Relaxed structures from a DFT study of F on C's site at the C core of the basal 90° Shockley partial in SiC (P63mc)

They can include metastable forms and reference structures, such as a clean host or a free molecule. Learned potentials proposed many of the starting structures, and made any amorphous part.

The defect in the dipole's cell (C447FSi448, charge +1), relaxed in r2SCAN:
896
Lattice="19.5527 -20.1928 -1.5565 17.7566 20.1928 1.5522 0 0 12.3107" pbc="T T T"
Si 8.99 -2.38 -0.182
C 17.58 -17.965 -0.024
Si 19.369 -17.34 -0.023
C 19.455 -15.448 -0.021
Si 15.938 -14.797 -0.017
Si 21.241 -14.82 -0.024
C 15.97 -12.907 -0.014
C 21.283 -12.918 -0.02
Si 14.206 -12.279 -0.012
Si 19.511 -12.286 -0.017
Si 24.852 -12.307 -0.024
C 14.206 -10.405 -0.009
C 19.522 -10.395 -0.012
C 24.867 -10.397 -0.017
Si 12.432 -9.799 -0.009
Si 17.744 -9.766 -0.009
Si 23.084 -9.753 -0.014
Si 28.434 -9.76 -0.017
C 12.417 -7.925 -0.011
C 17.722 -7.873 -0.004
C 23.077 -7.843 -0.008
C 28.444 -7.832 -0.01
Si 8.883 -7.349 -0.022
Si 14.176 -7.288 -0.003
Si 19.491 -7.24 -0.005
Si 24.859 -7.196 -0.008
Si 30.237 -7.205 -0.018
C 8.891 -5.486 -0.042
C 14.133 -5.409 0.004
C 19.437 -5.35 -0.001
C 24.83 -5.285 -0.002
C 30.264 -5.289 -0.023
Si 10.653 -4.894 -0.008
Si 5.42 -4.793 -0.021
Si 15.876 -4.75 0.004
Si 21.202 -4.705 -0.004
Si 32.085 -4.689 -0.016
Si 26.62 -4.617 0.031
C 10.656 -3.062 0.002
C 5.519 -2.905 -0.018
C 15.766 -2.857 0.015
C 21.083 -2.81 -0.005
C 32.168 -2.784 -0.022
Si 13.98 -2.256 0.022
Si 3.799 -2.228 -0.009
Si 19.263 -2.197 0.004
Si 24.641 -2.115 0.014
Si 30.378 -2.108 -0.033
C 4.009 -0.333 0.008
C 19.047 -0.312 0.008
C 36.016 -0.303 -0.017
Si 17.232 0.311 0.026
C 26.564 -2.683 0.092
C 13.73 -0.371 0.058
Si 11.912 0.215 0.11
Si 27.167 0.537 0.372
Si 9.115 0.191 1.034
C 8.141 -2.941 1.442
Si 25.076 0.535 1.407
C 8.905 2.057 1.429
C 20.233 -17.977 1.517
Si 22.038 -17.356 1.515
C 22.119 -15.462 1.516
C 16.806 -15.433 1.52
Si 18.583 -14.807 1.517
Si 23.916 -14.844 1.51
C 13.325 -12.885 1.528
C 18.623 -12.911 1.521
C 23.953 -12.936 1.516
Si 16.856 -12.283 1.524
Si 22.177 -12.291 1.519
C 11.549 -10.413 1.531
C 16.861 -10.399 1.528
C 22.192 -10.392 1.524
C 27.54 -10.41 1.522
Si 9.773 -9.811 1.529
Si 15.086 -9.78 1.531
Si 20.409 -9.76 1.527
Si 25.761 -9.752 1.523
C 9.767 -7.942 1.52
C 15.065 -7.896 1.534
C 20.392 -7.861 1.533
C 25.764 -7.831 1.529
Si 11.538 -7.342 1.532
Si 16.827 -7.258 1.535
Si 22.168 -7.224 1.531
Si 27.551 -7.186 1.534
C 11.519 -5.481 1.537
C 6.28 -5.43 1.516
C 16.772 -5.372 1.541
C 22.119 -5.329 1.535
C 27.559 -5.267 1.546
Si 8.048 -4.857 1.483
Si 13.247 -4.794 1.541
Si 18.527 -4.726 1.539
Si 23.893 -4.674 1.535
Si 29.387 -4.656 1.53
C 2.908 -2.86 1.527
C 18.407 -2.832 1.543
C 23.774 -2.78 1.538
C 29.457 -2.759 1.53
Si 6.434 -2.253 1.489
Si 11.379 -2.324 1.541
Si 21.936 -2.174 1.538
Si 33.122 -2.174 1.52
C 6.801 -0.399 1.474
C 1.356 -0.312 1.535
C 21.687 -0.292 1.536
C 33.365 -0.281 1.494
Si 3.162 0.31 1.534
Si 19.888 0.329 1.548
Si 35.165 0.337 1.513
Si 29.927 0.393 1.52
C 3.352 2.201 1.528
C 19.719 2.221 1.549
Si 10.722 2.728 1.528
Si 5.17 2.812 1.513
Si 21.465 2.866 1.544
Si 31.857 2.892 1.538
C 10.668 4.637 1.535
C 5.245 4.705 1.523
C 16.06 4.709 1.548
C 21.392 4.751 1.548
C 31.92 4.778 1.539
Si 7.052 5.308 1.509
Si 12.457 5.304 1.544
Si 17.833 5.355 1.547
Si 28.424 5.455 1.548
C 7.078 7.227 1.528
C 12.437 7.217 1.543
C 17.795 7.251 1.546
C 28.424 7.321 1.545
Si 10.652 7.852 1.539
Si 16.01 7.869 1.545
Si 21.34 7.889 1.547
C 10.658 9.77 1.542
C 16.007 9.764 1.544
C 21.331 9.77 1.545
C 26.643 9.777 1.544
Si 14.23 10.401 1.544
Si 19.56 10.399 1.544
Si 24.868 10.385 1.544
C 14.255 12.308 1.545
C 19.578 12.292 1.542
C 24.869 12.257 1.538
Si 16.044 12.931 1.544
Si 21.353 12.906 1.539
C 16.103 14.825 1.544
C 21.402 14.792 1.539
Si 17.898 15.453 1.543
C 18.015 17.35 1.544
Si 16.262 17.995 1.543
C 13.155 -2.899 1.557
Si 16.604 -2.217 1.553
Si 27.662 -2.093 1.607
C 10.966 -0.451 1.611
C 16.37 -0.332 1.571
Si 14.542 0.28 1.599
C 14.368 2.172 1.562
C 30.082 2.287 1.555
C 24.907 2.387 1.554
Si 16.145 2.819 1.555
Si 26.66 2.99 1.603
C 26.662 4.846 1.575
Si 23.144 5.404 1.554
C 23.117 7.285 1.55
Si 26.649 7.913 1.551
C 28.156 -0.24 1.736
C 8.895 -5.472 3.045
C 5.548 -2.889 3.042
Si 8.923 -2.587 3.043
Si 24.681 -2.118 3.046
C 24.406 -0.236 3.004
C 30.822 -0.25 3.01
Si 5.893 0.266 3.013
Si 32.565 0.36 3.045
C 6.075 2.151 3.037
Si 7.917 2.713 2.976
C 7.956 4.63 3.032
C 17.575 -17.964 3.054
Si 19.365 -17.338 3.053
C 19.451 -15.446 3.056
Si 15.948 -14.783 3.061
Si 21.238 -14.818 3.053
C 15.977 -12.899 3.064
C 21.281 -12.918 3.057
Si 14.209 -12.281 3.068
Si 19.51 -12.286 3.061
Si 24.854 -12.308 3.053
C 14.208 -10.408 3.07
C 19.521 -10.395 3.066
C 24.868 -10.398 3.061
Si 12.435 -9.803 3.07
Si 17.742 -9.768 3.069
Si 23.085 -9.754 3.064
Si 28.434 -9.759 3.063
C 12.422 -7.934 3.07
C 17.721 -7.875 3.073
C 23.078 -7.843 3.069
C 28.444 -7.831 3.073
Si 8.888 -7.347 3.056
Si 14.177 -7.29 3.072
Si 19.49 -7.241 3.072
Si 24.86 -7.197 3.068
Si 30.237 -7.205 3.074
C 14.135 -5.41 3.077
C 19.434 -5.351 3.077
C 24.833 -5.288 3.07
C 30.266 -5.289 3.082
Si 10.665 -4.89 3.078
Si 5.432 -4.788 3.054
Si 15.876 -4.748 3.081
Si 21.199 -4.707 3.074
Si 32.092 -4.697 3.07
Si 26.623 -4.619 3.075
C 10.654 -3.009 3.106
C 15.762 -2.854 3.089
C 21.076 -2.814 3.075
C 32.187 -2.802 3.072
C 26.572 -2.687 3.078
Si 13.97 -2.253 3.101
Si 3.817 -2.228 3.054
Si 19.26 -2.198 3.081
Si 30.415 -2.112 3.066
C 13.645 -0.375 3.147
C 4.056 -0.336 3.052
C 19.035 -0.314 3.08
C 36.009 -0.301 3.063
Si 0.511 0.325 3.074
Si 17.235 0.31 3.094
Si 22.549 0.361 3.054
C 11.638 2.102 3.096
C 17.062 2.203 3.09
C 22.35 2.248 3.085
C 32.71 2.254 3.07
C 27.525 2.376 3.149
Si 13.441 2.773 3.098
Si 18.819 2.843 3.085
Si 24.067 2.93 3.104
Si 34.484 2.871 3.067
Si 29.275 2.997 3.091
C 13.366 4.672 3.086
C 18.735 4.73 3.085
C 24.027 4.802 3.103
C 29.298 4.849 3.082
Si 9.756 5.275 3.069
Si 15.15 5.332 3.086
Si 20.497 5.375 3.085
Si 25.78 5.444 3.109
Si 31.069 5.434 3.079
C 9.757 7.202 3.077
C 15.117 7.235 3.084
C 20.461 7.264 3.085
C 25.768 7.311 3.094
Si 7.978 7.864 3.069
Si 13.33 7.857 3.083
Si 18.681 7.88 3.084
Si 23.993 7.905 3.088
Si 29.309 7.914 3.084
C 13.331 9.764 3.083
C 18.674 9.768 3.082
C 23.985 9.774 3.083
Si 11.554 10.419 3.081
Si 16.9 10.4 3.082
Si 22.214 10.397 3.082
C 11.571 12.342 3.084
C 16.924 12.3 3.082
C 22.227 12.283 3.079
Si 18.705 12.923 3.08
Si 24 12.88 3.075
Si 13.37 12.951 3.082
C 18.765 14.814 3.08
C 13.417 14.851 3.081
Si 20.549 15.438 3.077
Si 15.227 15.468 3.081
C 15.335 17.366 3.08
Si 18.923 17.984 3.082
F 8.871 -0.78 3.203
Si 11.741 0.2 3.195
Si 27.874 0.563 3.443
Si 29.971 0.538 4.469
C 8.802 2.049 4.511
C 20.233 -17.977 4.587
Si 22.035 -17.355 4.585
C 22.118 -15.461 4.587
C 16.803 -15.435 4.598
Si 18.581 -14.808 4.596
Si 23.915 -14.843 4.583
C 13.322 -12.892 4.607
C 18.623 -12.912 4.6
C 23.952 -12.935 4.59
Si 16.856 -12.282 4.604
Si 22.176 -12.291 4.595
C 11.551 -10.414 4.609
C 16.861 -10.399 4.608
C 22.191 -10.392 4.602
C 27.539 -10.409 4.598
Si 9.775 -9.816 4.605
Si 15.086 -9.779 4.609
Si 20.409 -9.759 4.605
Si 25.761 -9.75 4.601
C 9.77 -7.949 4.595
C 15.064 -7.894 4.613
C 20.394 -7.859 4.61
C 25.762 -7.828 4.607
Si 11.54 -7.346 4.608
Si 16.826 -7.258 4.613
Si 22.171 -7.221 4.608
Si 27.546 -7.177 4.612
C 6.263 -5.454 4.596
C 11.527 -5.484 4.614
C 16.772 -5.372 4.618
C 22.125 -5.324 4.611
C 27.536 -5.243 4.625
Si 8.029 -4.902 4.599
Si 13.263 -4.81 4.625
Si 18.527 -4.726 4.616
Si 23.904 -4.667 4.608
Si 29.341 -4.604 4.607
C 8.079 -3.031 4.572
C 2.916 -2.854 4.596
C 13.198 -2.925 4.644
C 18.407 -2.833 4.62
C 23.807 -2.765 4.601
C 29.339 -2.631 4.602
Si 6.399 -2.295 4.599
Si 16.608 -2.219 4.627
Si 21.947 -2.171 4.607
Si 33.133 -2.174 4.601
C 6.652 -0.389 4.623
C 1.39 -0.313 4.609
C 16.385 -0.333 4.63
C 21.686 -0.292 4.584
C 33.365 -0.282 4.599
Si 8.381 0.234 4.617
Si 3.219 0.304 4.615
Si 14.571 0.282 4.648
Si 19.885 0.328 4.608
Si 35.163 0.338 4.604
Si 25.115 0.387 4.602
C 3.375 2.193 4.608
C 14.386 2.175 4.632
C 19.714 2.221 4.622
C 24.954 2.285 4.635
C 30.14 2.389 4.619
Si 10.699 2.685 4.617
Si 5.199 2.788 4.602
Si 16.154 2.822 4.628
Si 21.458 2.866 4.621
Si 31.89 2.935 4.612
C 10.651 4.612 4.618
C 5.255 4.689 4.603
C 16.065 4.711 4.624
C 21.389 4.752 4.624
C 31.94 4.807 4.615
Si 7.06 5.296 4.586
Si 12.452 5.294 4.623
Si 17.836 5.356 4.623
Si 23.137 5.417 4.629
Si 28.424 5.445 4.631
C 7.08 7.22 4.603
C 12.433 7.212 4.621
C 17.797 7.252 4.622
C 23.113 7.293 4.626
C 28.425 7.314 4.625
Si 10.652 7.854 4.616
Si 16.012 7.87 4.621
Si 21.338 7.893 4.623
Si 26.65 7.912 4.629
C 10.658 9.771 4.618
C 16.008 9.766 4.62
C 21.329 9.772 4.62
C 26.644 9.775 4.621
Si 14.231 10.404 4.62
Si 19.56 10.401 4.62
Si 24.87 10.385 4.62
C 14.255 12.311 4.62
C 19.58 12.295 4.619
C 24.872 12.261 4.615
Si 16.045 12.932 4.62
Si 21.356 12.909 4.617
C 16.103 14.827 4.619
C 21.411 14.798 4.614
Si 17.899 15.454 4.618
C 18.015 17.353 4.619
Si 16.261 17.996 4.619
Si 11.442 -2.385 4.683
Si 27.379 -2.064 4.673
Si 26.666 2.971 4.676
C 26.66 4.833 4.65
C 26.891 -0.232 4.799
C 11.013 -0.555 4.902
C 9.511 -0.583 5.702
C 17.579 -17.965 6.128
Si 19.367 -17.34 6.128
C 19.454 -15.448 6.132
Si 15.938 -14.797 6.138
Si 21.239 -14.819 6.129
C 15.971 -12.907 6.141
C 21.283 -12.918 6.134
Si 14.207 -12.28 6.144
Si 19.511 -12.286 6.138
Si 24.851 -12.304 6.129
C 14.207 -10.407 6.147
C 19.521 -10.395 6.143
C 24.866 -10.395 6.138
Si 17.743 -9.766 6.146
Si 23.084 -9.752 6.141
Si 28.434 -9.759 6.139
C 23.077 -7.842 6.147
C 28.444 -7.831 6.146
Si 8.889 -7.37 6.136
Si 19.491 -7.24 6.15
Si 24.859 -7.196 6.147
Si 30.237 -7.205 6.137
C 8.901 -5.519 6.122
C 30.264 -5.289 6.132
Si 5.414 -4.811 6.133
Si 32.085 -4.689 6.139
C 5.507 -2.918 6.122
C 21.083 -2.81 6.149
C 32.168 -2.784 6.132
Si 8.994 -2.414 6.062
Si 3.8 -2.235 6.145
Si 30.378 -2.108 6.122
C 24.228 -0.26 6.106
C 36.023 -0.303 6.131
C 30.644 -0.217 6.075
Si 0.512 0.325 6.139
Si 22.484 0.351 6.134
Si 32.498 0.37 6.116
C 32.698 2.255 6.148
Si 7.946 2.732 6.116
Si 34.48 2.867 6.147
C 7.959 4.642 6.124
Si 7.978 7.866 6.145
Si 12.433 -9.801 6.15
C 12.418 -7.929 6.153
C 17.722 -7.873 6.151
Si 14.177 -7.291 6.156
C 14.138 -5.413 6.165
C 19.436 -5.35 6.153
C 24.83 -5.284 6.153
Si 10.659 -4.91 6.164
Si 15.882 -4.752 6.162
Si 21.202 -4.705 6.15
Si 26.62 -4.617 6.186
C 10.669 -3.078 6.189
C 15.78 -2.86 6.172
C 26.564 -2.683 6.247
Si 14.003 -2.258 6.185
Si 19.264 -2.197 6.157
Si 24.64 -2.115 6.169
C 13.785 -0.371 6.204
C 4.074 -0.342 6.187
C 19.046 -0.313 6.158
Si 5.929 0.249 6.237
Si 17.231 0.31 6.174
C 6.099 2.142 6.161
C 11.688 2.115 6.161
C 17.06 2.203 6.17
C 22.34 2.247 6.156
C 27.512 2.353 6.228
Si 13.467 2.794 6.166
Si 18.82 2.841 6.165
Si 24.061 2.934 6.157
Si 29.266 2.944 6.174
C 13.379 4.686 6.163
C 18.736 4.729 6.163
C 24.024 4.803 6.161
C 29.292 4.818 6.168
Si 9.761 5.285 6.15
Si 15.159 5.339 6.162
Si 20.497 5.373 6.163
Si 25.78 5.441 6.182
Si 31.062 5.422 6.157
C 9.758 7.209 6.154
C 15.122 7.239 6.161
C 20.461 7.264 6.162
C 25.768 7.31 6.17
Si 13.334 7.86 6.158
Si 18.682 7.88 6.161
Si 23.992 7.903 6.165
Si 29.31 7.915 6.162
C 13.334 9.764 6.158
C 18.674 9.768 6.159
C 23.984 9.772 6.159
Si 11.556 10.415 6.158
Si 16.9 10.401 6.159
Si 22.212 10.392 6.159
C 11.577 12.332 6.161
C 16.924 12.3 6.158
C 22.221 12.275 6.156
Si 13.372 12.949 6.161
Si 18.705 12.923 6.157
Si 23.992 12.865 6.154
C 13.423 14.848 6.163
C 18.766 14.815 6.155
Si 20.551 15.439 6.152
Si 15.23 15.467 6.159
C 15.342 17.365 6.159
Si 18.929 17.984 6.154
Si 12.001 0.225 6.267
Si 27.167 0.537 6.527
Si 9.447 0.207 7.453
Si 8.031 -4.895 7.639
C 8.07 -3.047 7.56
C 33.365 -0.281 7.645
Si 25.075 0.535 7.562
C 8.972 2.097 7.586
C 20.227 -17.978 7.668
Si 22.029 -17.355 7.665
C 22.116 -15.46 7.667
C 16.806 -15.434 7.675
Si 18.583 -14.808 7.672
Si 23.912 -14.839 7.66
C 13.326 -12.886 7.683
C 18.624 -12.912 7.676
C 23.952 -12.932 7.668
Si 16.857 -12.283 7.679
Si 22.176 -12.29 7.673
C 11.55 -10.417 7.689
C 16.862 -10.4 7.684
C 22.191 -10.391 7.679
C 27.54 -10.407 7.676
Si 9.775 -9.816 7.687
Si 15.087 -9.781 7.687
Si 20.408 -9.76 7.683
Si 25.76 -9.751 7.678
C 9.77 -7.95 7.681
C 15.067 -7.898 7.691
C 20.392 -7.86 7.688
C 25.763 -7.83 7.684
Si 11.537 -7.338 7.697
Si 16.828 -7.259 7.692
Si 22.168 -7.223 7.686
Si 27.551 -7.186 7.689
C 6.259 -5.458 7.672
C 11.519 -5.476 7.708
C 16.776 -5.373 7.698
C 22.119 -5.329 7.69
C 27.559 -5.267 7.702
Si 13.252 -4.795 7.704
Si 18.53 -4.726 7.695
Si 23.892 -4.674 7.691
Si 29.387 -4.655 7.686
C 2.898 -2.867 7.676
C 13.179 -2.903 7.721
C 18.414 -2.833 7.699
C 23.773 -2.78 7.693
C 29.457 -2.759 7.685
Si 6.375 -2.36 7.676
Si 11.415 -2.317 7.721
Si 16.616 -2.218 7.711
Si 21.936 -2.174 7.693
Si 33.122 -2.174 7.674
C 1.35 -0.314 7.679
C 16.389 -0.333 7.727
C 21.685 -0.292 7.691
Si 3.151 0.308 7.686
Si 19.885 0.328 7.703
Si 35.165 0.336 7.663
Si 29.927 0.393 7.676
C 3.35 2.198 7.68
C 14.378 2.177 7.72
C 19.717 2.221 7.704
C 30.082 2.287 7.711
C 24.907 2.387 7.709
Si 5.172 2.806 7.677
Si 10.757 2.765 7.688
Si 16.151 2.822 7.711
Si 21.464 2.865 7.7
Si 31.857 2.892 7.693
C 5.245 4.703 7.675
C 10.687 4.662 7.693
C 16.064 4.712 7.704
C 21.391 4.751 7.703
C 26.662 4.846 7.73
C 31.92 4.778 7.695
Si 7.05 5.315 7.662
Si 12.47 5.319 7.701
Si 17.836 5.356 7.702
Si 23.143 5.404 7.709
Si 28.424 5.455 7.703
C 7.076 7.232 7.679
C 12.443 7.227 7.699
C 17.797 7.252 7.7
C 23.117 7.284 7.705
C 28.425 7.32 7.7
Si 10.655 7.856 7.695
Si 16.012 7.871 7.7
Si 21.34 7.888 7.701
Si 26.65 7.912 7.707
C 10.658 9.772 7.697
C 16.008 9.765 7.699
C 21.329 9.767 7.698
C 26.644 9.775 7.7
Si 14.231 10.403 7.699
Si 19.559 10.398 7.698
Si 24.867 10.38 7.698
C 14.255 12.309 7.699
C 19.576 12.29 7.697
C 24.868 12.251 7.693
Si 16.044 12.931 7.698
Si 21.35 12.901 7.695
C 16.103 14.825 7.697
C 21.397 14.787 7.691
Si 17.899 15.452 7.695
C 18.018 17.35 7.692
Si 16.265 17.995 7.693
Si 27.662 -2.093 7.762
C 11.188 -0.424 7.803
Si 14.575 0.285 7.758
Si 26.66 2.99 7.758
C 6.752 -0.522 7.867
C 28.156 -0.24 7.891
C 8.262 -0.536 8.629
Si 8.808 -2.363 9.093
Si 7.929 2.735 9.128
C 17.575 -17.965 9.21
Si 19.364 -17.34 9.209
C 19.452 -15.447 9.211
Si 15.949 -14.784 9.216
Si 21.238 -14.818 9.208
C 15.978 -12.899 9.22
C 21.282 -12.917 9.212
Si 14.209 -12.282 9.224
Si 19.51 -12.286 9.216
Si 24.852 -12.306 9.207
C 14.209 -10.408 9.226
C 19.521 -10.395 9.221
C 24.867 -10.396 9.216
Si 12.435 -9.803 9.227
Si 17.743 -9.768 9.224
Si 23.084 -9.753 9.219
Si 28.433 -9.759 9.219
C 12.423 -7.934 9.228
C 17.722 -7.875 9.23
C 23.077 -7.843 9.224
C 28.444 -7.831 9.229
Si 8.885 -7.348 9.214
Si 14.178 -7.29 9.23
Si 19.491 -7.241 9.228
Si 24.86 -7.197 9.224
Si 30.237 -7.205 9.23
C 8.883 -5.486 9.197
C 14.139 -5.412 9.235
C 19.436 -5.352 9.233
C 24.832 -5.288 9.226
C 30.266 -5.289 9.237
Si 5.409 -4.818 9.218
Si 10.623 -4.842 9.223
Si 15.88 -4.749 9.238
Si 21.2 -4.707 9.23
Si 32.092 -4.697 9.225
Si 26.623 -4.619 9.231
C 5.496 -2.938 9.216
C 10.574 -2.945 9.235
C 15.775 -2.855 9.248
C 21.078 -2.815 9.232
C 32.188 -2.802 9.227
C 26.572 -2.687 9.234
Si 3.784 -2.244 9.217
Si 19.262 -2.199 9.239
Si 24.681 -2.119 9.202
Si 30.416 -2.112 9.221
C 3.962 -0.345 9.225
C 19.037 -0.315 9.239
C 36.001 -0.302 9.213
C 24.405 -0.236 9.159
C 30.823 -0.25 9.165
Si 5.748 0.248 9.245
Si 0.497 0.323 9.222
Si 22.548 0.36 9.209
Si 32.567 0.359 9.199
C 6.059 2.14 9.193
C 17.062 2.204 9.249
C 22.349 2.248 9.241
C 32.711 2.254 9.225
Si 18.82 2.844 9.242
Si 34.485 2.869 9.221
Si 29.275 2.996 9.246
C 7.949 4.649 9.179
C 13.374 4.681 9.243
C 18.736 4.731 9.241
C 29.299 4.849 9.237
Si 9.755 5.284 9.224
Si 15.155 5.337 9.243
Si 20.497 5.374 9.241
Si 31.069 5.433 9.234
C 9.756 7.209 9.232
C 15.121 7.239 9.24
C 20.461 7.264 9.24
C 25.768 7.311 9.25
Si 7.977 7.867 9.223
Si 13.333 7.861 9.24
Si 18.682 7.879 9.239
Si 23.992 7.903 9.244
Si 29.31 7.912 9.24
C 13.332 9.767 9.239
C 18.673 9.767 9.237
C 23.983 9.771 9.238
Si 11.554 10.42 9.237
Si 16.899 10.4 9.238
Si 22.211 10.39 9.237
C 11.571 12.343 9.239
C 16.922 12.298 9.237
C 22.218 12.272 9.234
Si 18.702 12.919 9.236
Si 23.99 12.864 9.231
Si 13.37 12.951 9.237
C 18.76 14.81 9.234
C 13.417 14.851 9.236
Si 20.543 15.43 9.232
Si 15.228 15.468 9.235
C 15.336 17.366 9.232
Si 18.917 17.982 9.232
Si 13.991 -2.25 9.262
C 13.709 -0.368 9.32
Si 17.238 0.311 9.258
C 11.661 2.121 9.26
C 27.525 2.376 9.304
Si 13.452 2.785 9.26
Si 24.067 2.929 9.259
C 24.027 4.802 9.258
Si 25.78 5.443 9.264
Si 11.846 0.223 9.378
Si 27.875 0.563 9.598
Si 8.293 0.219 10.406
Si 29.972 0.538 10.624
C 20.23 -17.977 10.746
Si 22.031 -17.353 10.743
C 22.117 -15.46 10.744
Si 23.913 -14.84 10.738
C 23.952 -12.933 10.746
Si 8.018 -4.869 10.725
C 8.049 -3.006 10.679
Si 6.368 -2.287 10.748
C 21.687 -0.292 10.741
C 8.773 2.082 10.657
Si 5.178 2.804 10.746
Si 7.054 5.303 10.738
C 16.804 -15.436 10.754
Si 18.582 -14.809 10.752
C 13.322 -12.892 10.762
C 18.623 -12.913 10.756
Si 16.857 -12.283 10.759
Si 22.176 -12.291 10.751
C 11.549 -10.414 10.764
C 16.861 -10.399 10.764
C 22.191 -10.392 10.757
C 27.539 -10.41 10.754
Si 9.774 -9.811 10.762
Si 15.087 -9.779 10.765
Si 20.409 -9.759 10.76
Si 25.761 -9.751 10.756
C 9.767 -7.943 10.754
C 15.066 -7.894 10.769
C 20.394 -7.859 10.766
C 25.762 -7.829 10.763
Si 11.534 -7.331 10.756
Si 16.827 -7.258 10.769
Si 22.171 -7.221 10.764
Si 27.546 -7.177 10.768
C 6.259 -5.458 10.754
C 11.513 -5.465 10.753
C 16.774 -5.372 10.776
C 22.126 -5.324 10.768
C 27.536 -5.243 10.78
Si 13.254 -4.803 10.772
Si 18.528 -4.726 10.773
Si 23.904 -4.667 10.764
Si 29.342 -4.604 10.762
C 2.901 -2.862 10.762
C 13.184 -2.921 10.784
C 18.408 -2.833 10.779
C 23.808 -2.765 10.757
C 29.34 -2.631 10.757
Si 11.422 -2.368 10.794
Si 16.61 -2.218 10.788
Si 21.948 -2.171 10.764
Si 33.133 -2.175 10.757
Si 27.38 -2.064 10.829
C 6.555 -0.392 10.779
C 1.346 -0.314 10.766
C 16.39 -0.332 10.801
C 33.365 -0.283 10.754
Si 3.15 0.306 10.776
Si 14.578 0.285 10.827
Si 19.886 0.328 10.766
Si 35.162 0.337 10.76
Si 25.115 0.387 10.757
C 3.353 2.197 10.758
C 14.386 2.177 10.797
C 19.714 2.221 10.779
C 24.954 2.285 10.79
C 30.14 2.389 10.774
Si 10.669 2.685 10.763
Si 16.154 2.824 10.789
Si 21.458 2.866 10.777
Si 31.891 2.934 10.767
Si 26.666 2.971 10.832
C 10.647 4.617 10.77
C 5.246 4.701 10.751
C 16.066 4.713 10.782
C 21.389 4.752 10.78
C 26.66 4.832 10.806
C 31.94 4.807 10.77
Si 12.447 5.295 10.777
Si 17.836 5.357 10.78
Si 23.137 5.417 10.785
Si 28.424 5.444 10.787
C 7.078 7.225 10.758
C 12.433 7.213 10.776
C 17.797 7.252 10.779
C 23.113 7.292 10.783
C 28.424 7.313 10.781
Si 10.651 7.855 10.772
Si 16.012 7.87 10.778
Si 21.338 7.891 10.78
Si 26.65 7.911 10.786
C 10.657 9.772 10.774
C 16.008 9.765 10.777
C 21.328 9.769 10.777
C 26.644 9.774 10.779
Si 14.23 10.404 10.777
Si 19.557 10.397 10.776
Si 24.869 10.383 10.776
C 14.254 12.311 10.777
C 19.574 12.288 10.775
C 24.869 12.256 10.771
Si 16.043 12.931 10.776
Si 21.347 12.899 10.773
C 16.101 14.826 10.775
C 21.392 14.781 10.771
Si 17.897 15.452 10.774
C 18.012 17.351 10.773
Si 16.258 17.995 10.773
C 11.008 -0.536 10.993
C 26.891 -0.232 10.954
C 9.462 -0.56 11.582
C 30.645 -0.217 12.231
Si 7.904 2.729 12.23
C 24.23 -0.26 12.262
Si 0.502 0.325 12.305
Si 5.842 0.274 12.326
Si 22.485 0.351 12.29
Si 32.499 0.37 12.273
C 11.66 2.108 12.316
C 6.058 2.163 12.29
C 17.061 2.203 12.329
C 22.341 2.247 12.312
C 32.699 2.255 12.304
Si 13.448 2.786 12.323
Si 18.82 2.841 12.322
Si 24.062 2.934 12.313
Si 29.267 2.944 12.329
Si 34.481 2.867 12.304
C 7.948 4.643 12.279
C 13.37 4.68 12.318
C 18.736 4.729 12.32
C 24.024 4.803 12.317
C 29.292 4.818 12.323
Si 9.751 5.279 12.302
Si 15.153 5.335 12.318
Si 20.497 5.374 12.32
Si 25.78 5.441 12.338
Si 31.062 5.422 12.312
C 9.756 7.206 12.309
C 15.119 7.237 12.316
C 20.461 7.264 12.319
C 25.767 7.309 12.326
Si 7.977 7.864 12.302
Si 13.331 7.856 12.314
Si 18.681 7.879 12.318
Si 23.992 7.903 12.321
Si 29.309 7.915 12.317
C 13.333 9.762 12.314
C 18.673 9.767 12.316
C 23.984 9.772 12.316
Si 11.556 10.414 12.314
Si 16.899 10.4 12.316
Si 22.211 10.392 12.315
C 11.577 12.331 12.317
C 16.922 12.299 12.315
C 22.22 12.273 12.312
Si 13.372 12.948 12.317
Si 18.703 12.921 12.314
Si 23.991 12.867 12.31
C 13.423 14.848 12.319
C 18.76 14.812 12.313
Si 20.545 15.434 12.312
Si 15.23 15.467 12.315
C 15.342 17.365 12.315
Si 18.917 17.982 12.315
C 27.512 2.353 12.383
